Relaxed structures from a DFT study of these cases:
- Pt (Fm-3m)
- pseudomorphic Pt on Au(100)

They can include metastable forms and reference structures, such as a clean host or a free molecule. Learned potentials proposed many of the starting structures, and made any amorphous part.

Whole layers (Au9Pt), relaxed in r2SCAN+rVV10 with the first 2 atoms held:
10
Lattice="2.8996 0 0 0 2.8996 0 0 0 38.4" pbc="T T F"
Au 0 0 2
Au 1.45 1.45 4.05
Au 0 0 6.1
Au 1.45 1.45 8.157
Au 0 0 10.211
Au 1.45 1.45 12.267
Au 0 0 14.323
Au 1.45 1.45 16.372
Au 0 0 18.404
Pt 1.45 1.45 20.317

Whole layers (Au9Pt), relaxed in PBEsol with the first 2 atoms held:
10
Lattice="2.8872 0 0 0 2.8872 0 0 0 38.236" pbc="T T F"
Au 0 0 1.991
Au 1.444 1.444 4.033
Au 0 0 6.071
Au 1.444 1.444 8.116
Au 0 0 10.159
Au 1.444 1.444 12.204
Au 0 0 14.248
Au 1.444 1.444 16.286
Au 0 0 18.309
Pt 1.444 1.444 20.213

Whole layers (Au9Pt), relaxed in rev-vdW-DF2 with the first 2 atoms held:
10
Lattice="2.9225 0 0 0 2.9225 0 0 0 38.7026" pbc="T T F"
Au 0 0 2.016
Au 1.461 1.461 4.082
Au 0 0 6.146
Au 1.461 1.461 8.217
Au 0 0 10.286
Au 1.461 1.461 12.356
Au 0 0 14.426
Au 1.461 1.461 16.489
Au 0 0 18.536
Pt 1.461 1.461 20.462

Whole layers (Au9Pt), relaxed in RPBE with the first 2 atoms held:
10
Lattice="2.9686 0 0 0 2.9686 0 0 0 39.3132" pbc="T T F"
Au 0 0 2.048
Au 1.484 1.484 4.147
Au 0 0 6.242
Au 1.484 1.484 8.345
Au 0 0 10.447
Au 1.484 1.484 12.549
Au 0 0 14.651
Au 1.484 1.484 16.746
Au 0 0 18.824
Pt 1.484 1.484 20.756

Whole layers (Au9Pt2, net moment 0.8 μB), relaxed in r2SCAN+rVV10 with the first 2 atoms held:
11
Lattice="2.8996 0 0 0 2.8996 0 0 0 38.4" pbc="T T F"
Au 0 0 2
Au 1.45 1.45 4.05
Au 0 0 6.1
Au 1.45 1.45 8.154
Au 0 0 10.208
Au 1.45 1.45 12.261
Au 0 0 14.313
Au 1.45 1.45 16.364
Au 0 0 18.407
Pt 1.45 1.45 20.367
Pt 0 0 22.135

Whole layers (Au9Pt2), relaxed in PBEsol with the first 2 atoms held:
11
Lattice="2.8872 0 0 0 2.8872 0 0 0 38.236" pbc="T T F"
Au 0 0 1.991
Au 1.444 1.444 4.033
Au 0 0 6.073
Au 1.444 1.444 8.117
Au 0 0 10.161
Au 1.444 1.444 12.206
Au 0 0 14.249
Au 1.444 1.444 16.293
Au 0 0 18.326
Pt 1.444 1.444 20.279
Pt 0 0 22.047

Whole layers (Au9Pt2), relaxed in rev-vdW-DF2 with the first 2 atoms held:
11
Lattice="2.9225 0 0 0 2.9225 0 0 0 38.7026" pbc="T T F"
Au 0 0 2.016
Au 1.461 1.461 4.082
Au 0 0 6.147
Au 1.461 1.461 8.217
Au 0 0 10.287
Au 1.461 1.461 12.357
Au 0 0 14.426
Au 1.461 1.461 16.495
Au 0 0 18.552
Pt 1.461 1.461 20.52
Pt 0 0 22.301

Whole layers (Au9Pt2, net moment 0.3 μB), relaxed in RPBE with the first 2 atoms held:
11
Lattice="2.9686 0 0 0 2.9686 0 0 0 39.3132" pbc="T T F"
Au 0 0 2.048
Au 1.484 1.484 4.147
Au 0 0 6.246
Au 1.484 1.484 8.35
Au 0 0 10.455
Au 1.484 1.484 12.559
Au 0 0 14.663
Au 1.484 1.484 16.766
Au 0 0 18.858
Pt 1.484 1.484 20.843
Pt 0 0 22.613

Whole layers (Au9Pt3, net moment 0.9 μB), relaxed in r2SCAN+rVV10 with the first 2 atoms held:
12
Lattice="2.8996 0 0 0 2.8996 0 0 0 38.4" pbc="T T F"
Au 0 0 2
Au 1.45 1.45 4.05
Au 0 0 6.099
Au 1.45 1.45 8.152
Au 0 0 10.204
Au 1.45 1.45 12.257
Au 0 0 14.308
Au 1.45 1.45 16.356
Au 0.001 0.001 18.398
Pt 1.45 1.45 20.358
Pt 0.001 0.001 22.182
Pt 1.45 1.45 23.95

Whole layers (Au9Pt3), relaxed in PBEsol with the first 2 atoms held:
12
Lattice="2.8872 0 0 0 2.8872 0 0 0 38.236" pbc="T T F"
Au 0 0 1.991
Au 1.444 1.444 4.033
Au 0 0 6.071
Au 1.444 1.444 8.113
Au 0 0 10.156
Au 1.444 1.444 12.199
Au 0 0 14.242
Au 1.444 1.444 16.281
Au 0 0 18.316
Pt 1.444 1.444 20.274
Pt 0 0 22.096
Pt 1.444 1.444 23.858

Whole layers (Au9Pt3), relaxed in rev-vdW-DF2 with the first 2 atoms held:
12
Lattice="2.9225 0 0 0 2.9225 0 0 0 38.7026" pbc="T T F"
Au 0 0 2.016
Au 1.461 1.461 4.082
Au 0 0 6.146
Au 1.461 1.461 8.215
Au 0 0 10.285
Au 1.461 1.461 12.354
Au 0 0 14.423
Au 1.462 1.462 16.489
Au 0 0 18.549
Pt 1.462 1.462 20.523
Pt 0.001 0.001 22.352
Pt 1.462 1.462 24.127

Whole layers (Au9Pt3), relaxed in RPBE with the first 2 atoms held:
12
Lattice="2.9686 0 0 0 2.9686 0 0 0 39.3132" pbc="T T F"
Au 0 0 2.048
Au 1.484 1.484 4.147
Au 0 0 6.243
Au 1.484 1.484 8.347
Au 0 0 10.45
Au 1.484 1.484 12.553
Au 0 0 14.656
Au 1.484 1.484 16.756
Au 0 0 18.851
Pt 1.484 1.484 20.842
Pt 0 0 22.667
Pt 1.485 1.485 24.434

Whole layers (Au9Pt), relaxed in r2SCAN+rVV10 with the first 2 atoms held:
10
Lattice="2.8996 0 0 0 2.8996 0 0 0 38.4" pbc="T T F"
Au 0 0 2
Au 1.45 1.45 4.05
Au 0 0 6.099
Au 1.45 1.45 8.153
Au 0 0 10.205
Au 1.45 1.45 12.259
Au 0 0 14.308
Au 1.45 1.45 16.341
Pt 0 0 18.278
Au 1.45 1.45 20.2

Whole layers (Au9Pt), relaxed in PBEsol with the first 2 atoms held:
10
Lattice="2.8872 0 0 0 2.8872 0 0 0 38.236" pbc="T T F"
Au 0 0 1.991
Au 1.444 1.444 4.033
Au 0 0 6.07
Au 1.444 1.444 8.113
Au 0 0 10.155
Au 1.444 1.444 12.199
Au 0 0 14.239
Au 1.444 1.444 16.265
Pt 0 0 18.198
Au 1.444 1.444 20.109

Whole layers (Au9Pt), relaxed in rev-vdW-DF2 with the first 2 atoms held:
10
Lattice="2.9225 0 0 0 2.9225 0 0 0 38.7026" pbc="T T F"
Au 0 0 2.016
Au 1.461 1.461 4.082
Au 0 0 6.144
Au 1.461 1.461 8.213
Au 0 0 10.281
Au 1.461 1.461 12.35
Au 0 0 14.416
Au 1.461 1.461 16.466
Pt 0 0 18.414
Au 1.461 1.461 20.349

Whole layers (Au9Pt), relaxed in RPBE with the first 2 atoms held:
10
Lattice="2.9686 0 0 0 2.9686 0 0 0 39.3132" pbc="T T F"
Au 0 0 2.048
Au 1.484 1.484 4.147
Au 0 0 6.24
Au 1.484 1.484 8.341
Au 0 0 10.441
Au 1.484 1.484 12.541
Au 0 0 14.638
Au 1.484 1.484 16.717
Pt 0 0 18.677
Au 1.484 1.484 20.616
